Relaxed structures from a DFT study of these cases:
- a Ga vacancy near the interface of amorphous Al2O3 on amorphous InGaZnO4
- a Ga vacancy with added H near the interface of amorphous Al2O3 on amorphous InGaZnO4

They can include metastable forms and reference structures, such as a clean host or a free molecule. Learned potentials proposed many of the starting structures, and made any amorphous part.

A periodic cell (Al52Ga19HIn20O158Zn20, charge +1, net moment 1 μB), relaxed in r2SCAN:
270
Lattice="11 0 0 0 11 0 0 0 25.6374" pbc="T T T"
O 7.584 9.482 0.218
O 0.288 9.915 0.24
Ga 8.29 3.737 0.306
In 2.563 3.945 0.48
Zn 6.942 0.251 0.679
Zn 3.55 0.531 0.663
O 5.697 7.182 0.669
Ga 5.685 5.29 1.081
O 8.949 5.324 1.073
In 3.557 7.494 1.102
O 1.375 7.711 1.137
In 9.414 9.086 1.072
O 5.854 3.217 1.177
In 10.93 6.138 1.157
O 3.831 5.37 1.313
O 3.072 2.201 1.613
O 9.066 2.659 1.615
Zn 10.974 2.892 1.643
O 3.341 9.79 1.559
O 0.394 0.968 1.74
Zn 1.465 9.63 1.867
O 0.904 4.485 2.182
O 5.817 0.285 2.333
O 9.636 7.525 2.546
O 8.792 10.588 2.481
Ga 5.796 2.109 2.582
O 6.368 5.542 2.876
Zn 8.424 5.8 2.939
Ga 10.371 0.287 3.098
O 4.238 7.687 3.119
Ga 2.82 2.019 3.407
Zn 8.825 2.851 3.517
O 0.402 9.718 3.529
In 4.266 9.873 3.459
O 1.059 6.741 3.756
O 7.135 2.058 3.872
O 4.571 2.668 3.884
Zn 4.948 4.675 3.974
Ga 1.326 4.891 3.973
Ga 10.711 7.978 4.001
O 2.869 0.333 4.064
O 9.303 4.542 4.245
In 7.36 10.894 4.16
O 1.625 3.012 4.343
In 5.987 7.304 4.304
Zn 2.859 7.15 4.388
O 6.012 9.361 4.418
O 10.085 1.447 4.497
O 3.184 5.197 4.585
O 7.868 6.887 5.043
Zn 1.619 10.243 5.083
O 2.984 8.887 5.216
Ga 5.674 2.373 5.508
O 6.135 4.2 5.528
O 8.738 10.028 5.496
Zn 0.086 2.912 5.626
O 10.571 8.072 5.801
O 0.793 4.876 5.895
O 6.442 0.786 5.961
In 8.233 4.973 5.953
O 5.025 6.891 6.168
In 2.737 3.985 6.356
In 9.75 0.501 6.506
O 4.118 2.303 6.611
In 8.584 8.229 6.641
Zn 0.213 6.495 6.738
O 0.772 10.697 6.761
O 9.664 2.602 7.016
In 3.861 8.355 7.036
O 1.424 2.462 7.134
Zn 2.726 0.944 7.38
Zn 5.606 5.454 7.371
O 9.318 6.265 7.417
O 1.705 7.638 7.644
O 4.011 10.39 7.714
O 7.342 4.386 7.769
In 6.205 10.794 7.771
O 3.955 4.582 7.942
O 6.949 8.792 7.896
Ga 0.809 9.266 7.954
O 8.363 0.373 8.129
In 8.038 2.504 8.501
Ga 4.469 2.851 8.505
O 10.079 9.03 8.622
O 6.031 1.829 8.654
In 0.164 3.037 8.741
Zn 8.383 5.501 9.037
O 4.091 8.073 9.164
O 3.2 1.639 9.276
O 6.044 6.093 9.302
O 1.849 9.836 9.402
Zn 2.312 7.177 9.486
O 10.872 1.151 9.592
O 9.34 3.793 9.624
Ga 3.737 9.851 9.728
In 6.306 8.117 9.815
O 1.599 3.975 9.887
O 5.617 10.283 9.981
In 9.312 10.884 9.953
Ga 10.035 7.905 10.134
Zn 1.597 0.562 10.172
O 0.525 6.901 10.342
O 8.397 7.043 10.262
O 4.703 3.526 10.351
Ga 4.843 5.37 10.48
Zn 6.026 1.3 10.557
O 8.009 1.447 10.588
Ga 2.922 2.975 10.814
O 3.177 6.103 10.824
O 9.782 9.371 11.303
In 1.161 5.284 11.531
O 3.385 9.772 11.649
O 2.118 1.569 11.684
In 9.167 2.789 11.67
Zn 7.817 6.304 12.028
O 5.98 8.291 11.985
O 5.717 5.9 12.137
O 10.913 3.702 12.178
O 5.24 1.181 12.253
O 2.956 4.266 12.315
Zn 5.161 10.225 12.327
O 8.186 4.501 12.402
H 4.041 7.454 12.627
O 10.138 1.133 12.809
Ga 0.967 1.365 13.053
Ga 9.889 8.983 13.107
Ga 2.393 9.219 13.135
O 3.388 7.492 13.341
O 8.44 7.735 13.286
O 0.654 8.309 13.329
Zn 4.376 4.964 13.395
O 0.686 5.595 13.627
Ga 5.943 2.042 13.652
Ga 6.75 8.366 13.73
O 7.798 2.208 13.821
O 1.549 10.802 13.83
O 5.872 3.857 13.934
Al 10.997 4.023 13.918
O 6.338 10.146 14.013
Al 7.767 4.061 14.054
O 1.04 2.672 14.327
Al 0.724 7.028 14.566
O 9.559 9.936 14.62
In 9.326 1.053 14.794
O 9.487 3.915 14.849
O 7.486 5.591 15.017
O 3.177 9.293 14.984
O 4.174 5.743 15.249
Al 3.735 7.587 15.246
O 5.785 7.625 15.215
O 5.346 1.45 15.341
Al 1.987 10.473 15.546
O 2.07 6.827 15.631
O 10.304 7.246 15.571
Al 6.226 10.924 15.605
O 3.108 3.45 15.809
Al 5.857 5.736 15.816
Al 8.74 6.478 15.96
Al 1.431 2.565 16.085
Al 2.515 5.109 16.064
Al 9.9 8.971 16.093
O 7.85 0.312 16.208
O 2.268 1.023 16.258
O 8.258 8.202 16.348
O 0.558 9.67 16.324
O 10.559 1.91 16.414
Al 4.63 2.772 16.369
O 0.733 4.311 16.357
Al 9.852 3.602 16.668
O 5.774 4.122 16.717
O 5.597 9.764 16.762
Al 6.583 8.23 16.917
O 8.093 2.834 17.213
O 8.952 5.182 17.184
O 3.993 7.721 17.241
O 6.631 6.401 17.38
Al 7.298 4.358 17.594
O 2.798 10.204 17.686
Al 7.919 1.174 17.751
O 2.615 5.281 17.834
Al 4.261 9.352 17.826
O 4.332 1.959 17.891
Al 1.06 9.614 18.029
Al 2.679 1.071 18.108
O 1.568 2.56 18.064
Al 2.8 6.938 18.31
Al 1.161 4.34 18.449
O 10.317 3.513 18.504
O 1.402 7.972 18.534
O 10.196 9.101 18.453
O 6.514 0.556 18.636
O 9.351 0.821 18.725
Al 10.917 1.804 18.663
O 6.8 8.528 18.699
O 0.889 0.199 18.823
O 0.127 5.768 18.862
Al 7.225 6.804 19.137
Al 9.466 5.043 19.215
Al 10.713 7.459 19.192
O 7.49 4.763 19.315
Al 5.147 1.545 19.441
O 8.973 6.853 19.359
O 4.596 9.368 19.621
Al 9.506 10.299 19.608
Al 6.42 9.993 19.777
O 3.373 0.924 19.858
O 3.494 6.79 19.927
O 1.86 4.271 20.257
O 5.974 6.413 20.348
O 6.003 2.829 20.435
O 0.45 1.903 20.457
O 8.031 10.196 20.502
Al 0.998 0.188 20.703
Al 6.162 4.645 20.771
Al 4.872 7.789 20.752
O 2.129 9.775 20.837
O 5.593 0.378 20.863
O 9.773 4.694 20.945
Al 3.808 10.529 20.921
Al 2.962 5.472 20.957
O 0.159 7.472 20.955
O 10.492 10.293 21.039
Al 1.325 3.031 21.417
O 6.223 8.805 21.456
O 4.365 4.585 21.598
Al 6.595 1.677 21.807
Al 0.049 5.735 21.818
Al 1.736 8.228 21.783
O 3.635 8.224 22.03
O 1.811 6.31 22.052
Al 7.613 9.636 22.129
O 8.265 2.336 22.229
O 7.185 4.861 22.292
Al 8.844 4.167 22.376
O 1.01 0.442 22.517
O 2.7 2.457 22.455
O 0.503 4.013 22.62
O 3.888 10.946 22.744
Al 4.14 3.385 22.896
Al 10.623 10.233 22.856
O 7 0.113 23.009
O 9.077 9.075 22.975
O 5.616 2.425 23.111
O 9.797 5.968 23.072
Al 2.476 0.862 23.287
O 0.782 8.842 23.261
O 5.025 6.416 23.61
Al 6.584 5.753 23.715
Al 4.159 7.892 23.661
Al 5.36 10.822 23.743
Al 9.273 7.469 23.773
Al 8.7 1.705 23.853
O 10.005 0.524 24.163
O 9.322 3.542 24.164
O 7.578 7.163 24.202
Al 0.106 3.931 24.312
O 5.365 9.117 24.259
O 4.049 3.478 24.666
O 2.822 8.016 24.767
O 2.149 0.546 24.947
Al 5.71 2.655 25.011
Al 1.046 8.392 25.021
O 6.687 4.592 25.09
O 5.202 0.818 25.217
O 7.51 1.96 25.168
O 0.988 5.153 25.2
O 10.264 7.673 25.231
Al 6.561 8.219 25.221
O 0.57 2.578 25.34
Al 0.447 0.743 25.503

A periodic cell (Al52Ga19HIn20O158Zn20, charge +2), relaxed in r2SCAN:
270
Lattice="11 0 0 0 11 0 0 0 25.6374" pbc="T T T"
O 7.585 9.472 0.23
Ga 8.296 3.741 0.286
O 0.291 9.911 0.256
In 2.581 3.937 0.487
Zn 6.935 0.234 0.687
Zn 3.557 0.519 0.669
O 5.712 7.174 0.679
Ga 5.691 5.281 1.095
O 8.964 5.313 1.093
In 3.57 7.492 1.095
O 1.388 7.706 1.143
In 9.417 9.08 1.074
O 5.861 3.215 1.19
In 10.948 6.138 1.162
O 3.839 5.368 1.328
O 3.08 2.19 1.628
O 9.083 2.705 1.633
Zn 10.997 2.884 1.643
O 3.348 9.783 1.579
O 0.395 0.966 1.75
Zn 1.47 9.617 1.872
O 0.905 4.477 2.197
O 5.823 0.277 2.354
O 8.792 10.594 2.483
Ga 5.799 2.104 2.594
O 9.63 7.519 2.561
O 6.376 5.533 2.902
Zn 8.427 5.798 2.95
Ga 10.372 0.284 3.104
O 4.261 7.671 3.124
Ga 2.823 2.001 3.42
Zn 8.826 2.847 3.535
O 0.391 9.707 3.528
In 4.275 9.86 3.474
O 1.046 6.727 3.766
O 7.138 2.062 3.88
O 4.574 2.661 3.902
Zn 4.957 4.666 3.988
Ga 1.317 4.874 3.981
Ga 10.702 7.97 4.018
O 2.88 0.321 4.095
In 7.363 10.885 4.157
O 9.295 4.541 4.26
Zn 2.861 7.121 4.349
In 5.991 7.297 4.345
O 1.633 2.992 4.371
O 6.015 9.353 4.446
O 10.085 1.448 4.505
O 3.18 5.179 4.575
O 7.868 6.881 5.092
Zn 1.613 10.198 5.059
O 2.966 8.839 5.193
Ga 5.647 2.35 5.531
O 8.739 10.018 5.509
Zn 0.08 2.912 5.645
O 6.107 4.181 5.59
O 10.591 8.077 5.826
O 0.795 4.86 5.898
O 6.463 0.787 5.959
In 8.249 4.969 5.98
O 4.989 6.826 6.184
In 2.735 3.954 6.34
In 9.734 0.509 6.507
O 4.066 2.228 6.608
In 8.597 8.224 6.684
O 0.79 10.706 6.748
Zn 0.25 6.484 6.758
O 9.652 2.61 7.025
In 3.805 8.276 7.043
O 1.421 2.456 7.173
Zn 2.663 0.856 7.264
Zn 5.584 5.37 7.381
O 9.366 6.241 7.43
O 4.017 10.325 7.57
O 1.699 7.631 7.653
In 6.215 10.762 7.734
O 7.364 4.417 7.811
O 6.941 8.761 7.912
Ga 0.745 9.232 7.892
O 3.937 4.462 7.958
O 8.343 0.382 8.125
In 8.017 2.509 8.512
Ga 4.353 2.704 8.548
O 6.008 1.844 8.644
O 10.014 9 8.57
In 0.159 2.996 8.769
Zn 8.464 5.478 9.048
O 3.237 1.214 9.221
O 4.041 8.22 9.201
O 5.875 6.103 9.254
O 1.783 9.707 9.402
O 10.855 1.081 9.549
Ga 3.738 10.131 9.598
O 9.364 3.767 9.652
Zn 2.248 7.544 9.668
In 6.214 8.123 9.825
O 5.634 10.356 9.886
O 1.579 3.849 10.003
In 9.256 10.876 9.953
Ga 9.95 7.893 10.106
Zn 1.541 0.477 10.172
O 8.327 7.003 10.249
O 4.537 3.449 10.349
O 0.477 6.936 10.33
Ga 4.686 5.34 10.423
Zn 6.034 1.286 10.545
O 8 1.472 10.586
O 3.045 6.167 10.725
Ga 2.877 2.999 11.079
O 9.729 9.357 11.27
In 1.167 5.324 11.537
O 3.352 9.863 11.594
O 2.085 1.489 11.67
In 9.165 2.773 11.716
O 5.615 5.804 12.013
Zn 7.624 6.296 12.012
O 6 8.466 11.956
O 5.226 1.198 12.24
O 10.866 3.758 12.279
Zn 5.135 10.244 12.31
O 8.196 4.53 12.4
O 2.917 4.269 12.464
H 4.051 7.421 12.575
O 10.136 1.091 12.769
Ga 0.952 1.284 13.06
Ga 9.863 8.952 13.073
Ga 2.422 9.246 13.115
Zn 4.468 4.917 13.336
O 3.415 7.547 13.294
O 8.399 7.725 13.253
O 0.654 8.343 13.284
O 0.649 5.659 13.57
Ga 5.971 2.004 13.655
Ga 6.745 8.434 13.709
O 7.827 2.196 13.756
O 1.569 10.777 13.866
O 5.92 3.824 13.956
O 6.334 10.206 14.03
Al 0.09 4.076 14.095
Al 7.792 4.065 14.064
O 1.073 2.607 14.272
Al 0.734 7.072 14.529
O 9.55 9.939 14.575
In 9.332 1.051 14.784
O 9.463 3.875 14.841
O 7.494 5.602 15.008
O 3.21 9.295 14.978
O 4.197 5.748 15.198
Al 3.759 7.589 15.209
O 5.8 7.65 15.202
O 5.37 1.47 15.355
O 10.304 7.266 15.527
O 2.088 6.844 15.576
Al 2.027 10.455 15.59
Al 6.231 10.94 15.636
O 3.13 3.458 15.792
Al 5.865 5.762 15.809
Al 8.744 6.501 15.949
Al 1.467 2.573 16.04
O 0.721 4.332 16.006
Al 2.511 5.117 15.999
Al 9.906 8.985 16.043
O 7.867 0.331 16.211
O 2.286 1.034 16.257
O 8.275 8.227 16.348
O 0.547 9.68 16.326
O 10.576 1.924 16.395
Al 4.645 2.794 16.376
Al 9.831 3.602 16.65
O 5.782 4.148 16.717
O 5.6 9.77 16.777
Al 6.599 8.247 16.918
O 8.104 2.855 17.216
O 8.973 5.199 17.166
O 3.998 7.698 17.235
O 6.656 6.417 17.37
Al 7.308 4.388 17.589
O 2.793 10.195 17.643
Al 7.932 1.193 17.757
O 2.537 5.277 17.779
Al 4.251 9.334 17.818
O 4.338 1.979 17.895
O 1.579 2.62 18.015
Al 1.046 9.619 18.038
Al 2.683 1.086 18.099
Al 2.793 6.921 18.3
O 10.363 3.548 18.462
O 1.417 7.978 18.53
O 10.229 9.127 18.51
O 6.524 0.574 18.632
Al 10.938 1.823 18.634
Al 1.211 4.341 18.602
O 9.373 0.847 18.722
O 6.811 8.537 18.701
O 0.927 0.236 18.799
O 0.16 5.774 18.903
Al 7.242 6.818 19.138
Al 9.485 5.069 19.204
Al 10.736 7.479 19.236
O 7.51 4.777 19.31
O 8.99 6.865 19.338
Al 5.155 1.557 19.443
O 4.593 9.371 19.612
Al 9.512 10.328 19.623
O 3.376 0.929 19.85
Al 6.423 10.004 19.774
O 3.504 6.761 19.914
O 1.923 4.262 20.31
O 5.991 6.422 20.348
O 0.486 1.939 20.426
O 6.014 2.84 20.442
O 8.032 10.217 20.502
Al 1.017 0.217 20.695
Al 4.879 7.796 20.733
Al 6.186 4.655 20.779
O 2.128 9.785 20.84
O 5.596 0.388 20.86
O 9.793 4.716 20.935
Al 3.809 10.532 20.918
Al 2.99 5.497 21.025
O 0.158 7.497 20.978
O 10.496 10.358 21.048
O 6.227 8.818 21.449
Al 1.34 3.022 21.459
O 4.405 4.606 21.637
Al 6.613 1.686 21.809
Al 0.071 5.781 21.815
Al 1.719 8.216 21.777
O 3.643 8.214 22.015
O 1.837 6.302 22.109
Al 7.623 9.643 22.126
O 8.285 2.348 22.237
O 7.211 4.869 22.299
Al 8.883 4.188 22.382
O 1.025 0.487 22.511
O 2.724 2.469 22.484
O 0.477 3.999 22.627
O 3.899 10.945 22.745
Al 4.168 3.39 22.915
Al 10.637 10.255 22.852
O 7.014 0.121 23.01
O 9.088 9.085 22.972
O 5.636 2.421 23.126
O 9.805 5.965 23.074
Al 2.494 0.863 23.296
O 0.795 8.871 23.27
O 5.043 6.43 23.645
Al 6.603 5.754 23.72
Al 4.161 7.903 23.652
Al 5.373 10.825 23.741
Al 9.287 7.477 23.765
Al 8.707 1.703 23.856
O 10.02 0.529 24.171
O 9.33 3.546 24.189
O 7.596 7.163 24.208
Al 0.118 3.926 24.323
O 5.375 9.12 24.258
O 4.072 3.477 24.685
O 2.834 8.028 24.773
O 2.158 0.531 24.954
Al 5.723 2.645 25.025
Al 1.056 8.4 25.02
O 6.7 4.596 25.103
O 5.213 0.81 25.228
O 7.527 1.956 25.186
O 1.002 5.143 25.217
O 10.275 7.668 25.234
Al 6.566 8.213 25.217
O 0.588 2.571 25.35
Al 0.455 0.736 25.505

A periodic cell (Al52Ga19HIn20O158Zn20), relaxed in r2SCAN:
270
Lattice="11 0 0 0 11 0 0 0 25.6374" pbc="T T T"
O 7.591 9.473 0.22
Ga 8.31 3.742 0.314
O 0.299 9.912 0.258
In 2.583 3.931 0.488
Zn 6.955 0.242 0.682
Zn 3.572 0.513 0.672
O 5.724 7.181 0.686
Ga 5.702 5.288 1.088
O 8.97 5.32 1.1
In 3.581 7.491 1.093
O 1.394 7.704 1.138
In 9.421 9.076 1.069
O 5.865 3.208 1.188
In 10.949 6.134 1.166
O 3.847 5.365 1.316
O 3.091 2.184 1.627
O 9.08 2.654 1.62
Zn 10.984 2.884 1.646
O 3.355 9.78 1.58
O 0.412 0.965 1.755
Zn 1.478 9.616 1.871
O 0.92 4.466 2.188
O 5.826 0.269 2.341
O 8.801 10.584 2.477
Ga 5.802 2.094 2.589
O 9.638 7.521 2.555
O 6.379 5.525 2.891
Zn 8.432 5.794 2.959
Ga 10.377 0.281 3.102
O 4.258 7.664 3.119
Ga 2.822 1.988 3.416
Zn 8.83 2.846 3.518
O 0.4 9.704 3.522
In 4.269 9.844 3.486
O 1.057 6.712 3.743
O 7.146 2.051 3.866
O 4.573 2.641 3.897
Zn 4.959 4.653 3.974
Ga 1.327 4.862 3.977
Ga 10.721 7.96 4.004
O 2.873 0.309 4.094
In 7.37 10.886 4.155
O 9.306 4.528 4.267
In 5.989 7.286 4.335
O 1.626 2.977 4.358
Zn 2.87 7.104 4.363
O 6.029 9.345 4.426
O 10.088 1.437 4.505
O 3.183 5.153 4.575
O 7.87 6.861 5.069
Zn 1.611 10.178 5.07
O 2.971 8.831 5.199
Ga 5.645 2.352 5.532
O 8.753 10.022 5.496
Zn 0.078 2.906 5.637
O 6.108 4.175 5.564
O 10.602 8.062 5.803
O 0.802 4.852 5.893
O 6.471 0.794 5.955
In 8.255 4.954 5.987
O 4.969 6.818 6.158
In 2.736 3.936 6.347
In 9.742 0.503 6.515
O 4.074 2.216 6.614
In 8.614 8.215 6.652
Zn 0.257 6.479 6.761
O 0.789 10.686 6.757
O 9.654 2.605 7.024
In 3.803 8.265 7.057
O 1.425 2.432 7.158
Zn 2.678 0.83 7.26
Zn 5.581 5.333 7.324
O 9.368 6.243 7.423
O 4.036 10.31 7.558
O 1.697 7.626 7.663
In 6.211 10.774 7.731
O 7.365 4.396 7.807
O 6.938 8.766 7.835
Ga 0.75 9.229 7.924
O 3.938 4.444 7.964
O 8.341 0.386 8.123
In 8.003 2.51 8.519
Ga 4.337 2.678 8.577
O 10.003 9.001 8.561
O 5.997 1.832 8.681
In 0.156 2.98 8.754
Zn 8.474 5.475 9.043
O 3.252 1.155 9.216
O 5.844 6.107 9.164
O 4.057 8.229 9.216
O 1.79 9.687 9.431
O 10.876 1.051 9.504
Ga 3.765 10.121 9.623
O 9.368 3.762 9.655
Zn 2.226 7.546 9.694
In 6.212 8.105 9.722
O 5.687 10.325 9.886
O 1.553 3.843 9.981
In 9.263 10.891 9.952
Ga 9.894 7.899 10.101
Zn 1.559 0.48 10.175
O 8.239 7.049 10.215
Ga 4.646 5.332 10.314
O 0.402 6.928 10.334
O 4.474 3.449 10.352
Zn 6.05 1.242 10.595
O 8.007 1.476 10.585
O 3.002 6.136 10.717
Ga 2.832 3.049 11.135
O 9.727 9.37 11.26
In 1.054 5.305 11.515
O 3.361 9.877 11.628
O 2.084 1.496 11.676
In 9.161 2.789 11.722
O 5.569 5.825 11.887
Zn 7.52 6.291 11.989
O 5.849 8.474 12.036
H 5.006 7.986 12.176
O 5.205 1.359 12.286
O 10.901 3.695 12.297
O 8.273 4.601 12.386
O 2.776 4.295 12.507
Zn 4.974 10.441 12.527
O 10.117 1.076 12.761
Zn 3.947 5.723 13.007
Ga 0.937 1.264 13.053
Ga 9.834 8.98 13.071
Ga 2.412 9.154 13.124
O 8.311 7.815 13.157
O 0.599 8.321 13.335
O 3.463 7.57 13.352
O 0.58 5.663 13.602
Ga 5.916 2.24 13.689
O 7.79 2.256 13.674
Ga 6.73 8.469 13.815
O 1.573 10.738 13.833
Al 7.893 4.114 14.039
Al 0.12 4.038 14.105
O 6 4.048 14.061
O 6.276 10.236 14.052
O 1.055 2.541 14.314
Al 0.643 7.054 14.605
O 9.519 9.99 14.558
In 9.305 1.131 14.767
O 9.493 3.75 14.847
O 7.595 5.624 15.018
O 3.208 9.309 15.037
O 4.081 5.734 15.127
Al 3.723 7.581 15.234
O 5.768 7.575 15.176
Al 5.806 5.384 15.326
O 5.36 1.541 15.353
O 2.022 6.857 15.644
O 10.207 7.294 15.598
Al 1.98 10.454 15.566
Al 6.208 10.992 15.653
O 3.105 3.437 15.838
O 0.717 4.314 16.007
Al 2.489 5.107 16.001
Al 9.846 9.031 16.027
Al 1.459 2.552 16.071
Al 8.62 6.571 16.146
O 7.845 0.412 16.194
O 2.274 1.005 16.277
O 8.179 8.356 16.315
O 0.509 9.696 16.328
Al 4.612 2.801 16.43
O 10.571 1.907 16.474
Al 9.831 3.597 16.68
O 5.736 4.183 16.718
O 5.572 9.773 16.752
Al 6.497 8.171 16.897
O 8.068 2.909 17.233
O 9.041 5.184 17.201
O 4.033 7.689 17.255
O 6.891 6.412 17.379
Al 7.284 4.492 17.568
O 2.777 10.185 17.692
Al 7.916 1.24 17.764
O 2.539 5.264 17.787
Al 4.244 9.34 17.824
O 4.326 1.957 17.926
O 1.587 2.608 18.034
Al 1.027 9.61 18.04
Al 2.665 1.063 18.125
Al 2.795 6.91 18.299
O 10.377 3.54 18.49
O 1.421 7.973 18.528
O 10.232 9.128 18.538
O 6.514 0.574 18.628
Al 10.926 1.814 18.614
Al 1.212 4.335 18.624
O 9.345 0.857 18.735
O 6.745 8.527 18.692
O 0.905 0.229 18.808
O 0.176 5.771 18.926
Al 9.495 5.068 19.201
Al 7.27 6.841 19.154
O 7.514 4.766 19.325
Al 10.751 7.473 19.263
O 9.007 6.874 19.352
Al 5.149 1.546 19.468
O 4.578 9.375 19.624
Al 9.509 10.336 19.629
Al 6.411 9.999 19.763
O 3.362 0.92 19.88
O 3.504 6.755 19.918
O 1.94 4.25 20.323
O 5.999 6.42 20.343
O 0.487 1.937 20.428
O 6.02 2.828 20.454
O 8.022 10.191 20.488
Al 1.007 0.22 20.704
Al 4.881 7.788 20.726
Al 6.211 4.652 20.767
O 5.598 0.378 20.866
O 9.803 4.721 20.937
O 2.106 9.78 20.852
Al 3.791 10.508 20.931
Al 2.995 5.495 21.038
O 0.154 7.513 20.998
O 10.472 10.393 21.067
Al 1.34 3.017 21.462
O 6.225 8.804 21.455
O 4.418 4.601 21.634
Al 6.623 1.679 21.816
Al 0.082 5.801 21.8
Al 1.707 8.197 21.777
O 3.645 8.226 22.009
O 1.852 6.288 22.132
Al 7.622 9.633 22.119
O 8.295 2.347 22.246
O 7.224 4.867 22.302
Al 8.904 4.2 22.383
O 1.028 0.49 22.523
O 2.729 2.47 22.493
O 0.471 3.983 22.631
O 3.898 10.941 22.752
Al 4.176 3.392 22.912
Al 10.638 10.257 22.859
O 7.012 0.111 23.003
O 9.086 9.085 22.977
O 5.641 2.417 23.128
O 9.819 5.96 23.081
Al 2.498 0.866 23.302
O 0.796 8.875 23.279
O 5.051 6.431 23.642
Al 4.165 7.897 23.643
Al 6.606 5.751 23.718
Al 5.377 10.82 23.738
Al 9.296 7.474 23.762
Al 8.727 1.723 23.868
O 10.025 0.533 24.185
O 9.337 3.548 24.203
O 7.603 7.16 24.205
Al 0.124 3.932 24.326
O 5.377 9.117 24.257
O 4.079 3.476 24.684
O 2.842 8.031 24.772
O 2.167 0.534 24.961
Al 5.731 2.643 25.023
Al 1.062 8.398 25.02
O 6.708 4.595 25.105
O 5.218 0.807 25.223
O 7.526 1.951 25.179
O 1.009 5.147 25.219
O 10.28 7.67 25.233
Al 6.57 8.21 25.213
O 0.601 2.576 25.353
Al 0.465 0.739 25.513
